Relaxed crystal structures

HfPdGa2 (Pnma), relaxed in r2SCAN:
{"group": "Pnma", "cell": {"a": 6.55, "b": 4.062, "c": 9.827}, "sites": [["Hf", "4c", 0.2455, 0.25, 0.1807], ["Pd", "4c", 0.4326, 0.25, 0.9053], ["Ga", "4c", 0.0535, 0.25, 0.8376], ["Ga", "4c", 0.284, 0.25, 0.4691]]}

PrHfPd6 (P4/mmm), relaxed in r2SCAN:
{"group": "P4/mmm", "cell": {"a": 4.082, "c": 8.16}, "sites": [["Pr", "1a", 0, 0, 0], ["Hf", "1b", 0, 0, 0.5], ["Pd", "1c", 0.5, 0.5, 0], ["Pd", "1d", 0.5, 0.5, 0.5], ["Pd", "4i", 0, 0.5, 0.2678]]}

Hf3Pd3Al2 (Cmcm), relaxed in r2SCAN:
{"group": "Cmcm", "cell": {"a": 4.286, "b": 10.473, "c": 12.631}, "sites": [["Hf", "8f", 0, 0.4238, 0.1183], ["Hf", "4c", 0, 0.13, 0.25], ["Pd", "8f", 0, 0.1146, 0.0391], ["Pd", "4c", 0, 0.8627, 0.25], ["Al", "8f", 0, 0.711, 0.0988]]}

Hf3Pd3Al2 (C2/m), relaxed in r2SCAN:
{"group": "C2/m", "cell": {"a": 10.117, "b": 4.268, "c": 13.141, "beta": 94.36}, "sites": [["Hf", "4i", 0.4311, 0, 0.1155], ["Hf", "4i", 0.422, 0, 0.3883], ["Hf", "4i", 0.1404, 0, 0.2455], ["Pd", "4i", 0.1247, 0, 0.037], ["Pd", "4i", 0.102, 0, 0.4432], ["Pd", "4i", 0.8734, 0, 0.262], ["Al", "4i", 0.718, 0, 0.1059], ["Al", "4i", 0.7194, 0, 0.409]]}

Hf2Pd2Au (Cmcm), relaxed in LDA:
{"group": "Cmcm", "cell": {"a": 14.584, "b": 4.867, "c": 4.808}, "sites": [["Hf", "8g", 0.113, 0.2329, 0.25], ["Pd", "8g", 0.1979, 0.7259, 0.25], ["Au", "4c", 0, 0.7064, 0.25]]}
